Relaxed structures from a DFT study of Ti at the Σ19 (116)[1-10] symmetric tilt grain boundary in bcc Mo

They can include metastable forms and reference structures, such as a clean host or a free molecule. Learned potentials proposed many of the starting structures, and made any amorphous part.

A slab (Mo107Ti), relaxed in r2SCAN with the first 14 atoms held:
108
Lattice="4.4559 6.867 0 -4.4559 6.867 0 0 0 39.98" pbc="T T F"
Mo -1.113 6.954 18.646
Mo 3.343 6.954 18.646
Mo 1.115 4.88 19.193
Mo 1.115 11.747 19.193
Mo -1.113 2.616 19.312
Mo -1.113 9.483 19.312
Mo 1.115 2.745 20.704
Mo -1.113 4.949 20.741
Mo 1.115 9.612 20.704
Mo -1.113 11.816 20.741
Mo -3.341 7.062 21.288
Mo 1.115 7.062 21.288
Mo -1.113 2.389 22.086
Mo -1.113 9.256 22.086
Mo -1.113 4.168 6.5
Mo -1.113 11.035 6.5
Mo 1.115 1.924 6.999
Mo 1.115 8.79 6.999
Mo -1.113 6.514 7.424
Mo 3.343 6.514 7.424
Mo 1.115 4.424 7.795
Mo 1.115 11.291 7.796
Mo -1.113 2.306 8.276
Mo -1.113 9.173 8.276
Mo -3.341 6.993 8.816
Mo 1.115 6.993 8.816
Mo -1.113 4.834 9.397
Mo -1.113 11.701 9.397
Mo 1.115 2.666 9.897
Mo 1.115 9.533 9.897
Mo -1.113 7.354 10.406
Mo 3.343 7.354 10.406
Mo -3.341 5.182 10.884
Mo 1.115 5.182 10.884
Mo -1.113 3.004 11.396
Mo -1.113 9.871 11.396
Mo -3.341 7.703 11.907
Mo 1.115 7.703 11.907
Mo -1.113 5.542 12.44
Mo 3.343 5.542 12.44
Mo 1.115 3.381 12.954
Mo 1.115 10.248 12.954
Mo -1.113 8.07 13.436
Mo 3.343 8.07 13.436
Mo -3.341 5.912 13.974
Mo 1.115 5.912 13.975
Mo -1.113 3.739 14.47
Mo -1.113 10.606 14.47
Mo -3.341 8.427 14.959
Mo 1.115 8.427 14.959
Mo -1.113 6.262 15.511
Mo 3.343 6.261 15.511
Mo 1.115 4.108 16.023
Mo 1.115 10.975 16.023
Mo -1.113 1.897 16.448
Mo -1.113 8.764 16.448
Mo -3.341 6.625 17.087
Mo 1.115 6.625 17.088
Mo -1.113 4.499 17.547
Mo -1.113 11.366 17.547
Mo 1.115 2.257 17.933
Mo 1.115 9.123 17.933
Mo 1.115 4.636 22.432
Mo 1.115 11.503 22.432
Mo -1.114 6.749 22.869
Mo 3.344 6.749 22.869
Mo 1.115 2.023 23.545
Mo 1.115 8.888 23.542
Mo -1.113 4.238 23.959
Mo -1.112 11.104 23.959
Mo -3.341 6.387 24.462
Mo 1.115 6.386 24.463
Mo -1.113 8.548 25.035
Mo 3.343 8.548 25.035
Mo 1.115 3.864 25.509
Mo 1.115 10.731 25.512
Mo -1.112 6.038 25.997
Mo 3.342 6.038 25.997
Mo -3.341 8.192 26.545
Mo 1.115 8.195 26.535
Mo -1.111 3.503 27.026
Mo -1.115 10.37 27.026
Mo -3.341 5.665 27.551
Mo 1.115 5.671 27.554
Mo -1.115 7.823 28.076
Mo 3.345 7.823 28.076
Mo 1.115 3.13 28.578
Mo 1.115 9.988 28.586
Mo -1.114 5.31 29.081
Mo 3.344 5.31 29.081
Mo -3.341 7.479 29.579
Mo 1.115 7.473 29.555
Mo -1.116 2.776 30.082
Mo -1.11 9.643 30.082
Mo 1.115 4.954 30.635
Mo 1.115 11.822 30.611
Mo -1.114 7.097 31.164
Mo 3.344 7.097 31.164
Mo 1.115 2.398 31.666
Mo 1.115 9.252 31.68
Mo -1.114 4.555 32.147
Mo -1.112 11.422 32.147
Mo -3.341 6.628 32.549
Mo 1.115 6.671 32.517
Mo -1.077 2.246 33.025
Mo -1.149 9.113 33.025
Mo 1.115 10.989 33.469
Ti 1.115 4.148 33.588

A slab (Mo107Ti), relaxed in r2SCAN with the first 14 atoms held:
108
Lattice="4.4559 6.867 0 -4.4559 6.867 0 0 0 39.98" pbc="T T F"
Mo -1.113 6.954 18.646
Mo 3.343 6.954 18.646
Mo 1.115 4.88 19.193
Mo 1.115 11.747 19.193
Mo -1.113 2.616 19.312
Mo -1.113 9.483 19.312
Mo 1.115 2.745 20.704
Mo -1.113 4.949 20.741
Mo 1.115 9.612 20.704
Mo -1.113 11.816 20.741
Mo -3.341 7.062 21.288
Mo 1.115 7.062 21.288
Mo -1.113 2.389 22.086
Mo -1.113 9.256 22.086
Mo -1.112 4.166 6.506
Mo -1.112 10.856 6.5
Mo 1.095 1.96 7.016
Mo 1.135 8.826 7.016
Ti 3.343 6.55 7.307
Mo -1.113 6.483 7.416
Mo 1.146 4.432 7.796
Mo 1.085 11.299 7.796
Mo -1.113 2.301 8.304
Mo -1.113 9.164 8.286
Mo -3.325 6.993 8.832
Mo 1.099 6.993 8.832
Mo -1.113 4.826 9.387
Mo -1.113 11.703 9.398
Mo 1.111 2.663 9.905
Mo 1.119 9.53 9.905
Mo -1.113 7.346 10.411
Mo 3.343 7.34 10.378
Mo -3.341 5.184 10.886
Mo 1.116 5.184 10.886
Mo -1.113 3.005 11.403
Mo -1.113 9.881 11.387
Mo -3.342 7.707 11.918
Mo 1.116 7.707 11.918
Mo -1.113 5.547 12.429
Mo 3.343 5.545 12.448
Mo 1.115 3.385 12.955
Mo 1.115 10.252 12.955
Mo -1.113 8.069 13.44
Mo 3.343 8.069 13.43
Mo -3.342 5.912 13.976
Mo 1.117 5.912 13.976
Mo -1.113 3.74 14.471
Mo -1.113 10.607 14.463
Mo -3.341 8.43 14.964
Mo 1.116 8.43 14.964
Mo -1.113 6.263 15.507
Mo 3.343 6.264 15.514
Mo 1.116 4.111 16.024
Mo 1.115 10.978 16.024
Mo -1.113 1.9 16.445
Mo -1.113 8.764 16.45
Mo -3.341 6.626 17.088
Mo 1.116 6.626 17.088
Mo -1.113 4.5 17.548
Mo -1.113 11.366 17.545
Mo 1.115 2.258 17.936
Mo 1.115 9.125 17.936
Mo 1.115 4.636 22.433
Mo 1.115 11.503 22.433
Mo -1.113 6.748 22.876
Mo 3.343 6.748 22.876
Mo 1.115 2.021 23.544
Mo 1.115 8.887 23.544
Mo -1.113 4.237 23.96
Mo -1.113 11.104 23.96
Mo -3.341 6.386 24.46
Mo 1.115 6.386 24.46
Mo -1.113 8.545 25.034
Mo 3.343 8.545 25.034
Mo 1.115 3.863 25.513
Mo 1.115 10.73 25.513
Mo -1.113 6.035 26.004
Mo 3.343 6.035 26.004
Mo -3.341 8.192 26.546
Mo 1.115 8.192 26.546
Mo -1.113 3.505 27.029
Mo -1.113 10.372 27.029
Mo -3.341 5.666 27.539
Mo 1.115 5.666 27.539
Mo -1.113 7.826 28.076
Mo 3.343 7.826 28.076
Mo 1.115 3.127 28.585
Mo 1.115 9.994 28.585
Mo -1.113 5.305 29.097
Mo 3.343 5.305 29.097
Mo -3.341 7.477 29.575
Mo 1.115 7.476 29.575
Mo -1.113 2.789 30.085
Mo -1.113 9.656 30.085
Mo 1.115 4.956 30.584
Mo 1.115 11.823 30.584
Mo -1.113 7.115 31.167
Mo 3.343 7.115 31.167
Mo 1.115 2.428 31.706
Mo 1.115 9.295 31.706
Mo -1.113 4.547 32.185
Mo -1.113 11.414 32.185
Mo -3.341 6.636 32.557
Mo 1.115 6.636 32.557
Mo -1.113 2.052 32.983
Mo -1.113 8.919 32.983
Mo 1.115 4.29 33.481
Mo 1.114 11.157 33.481
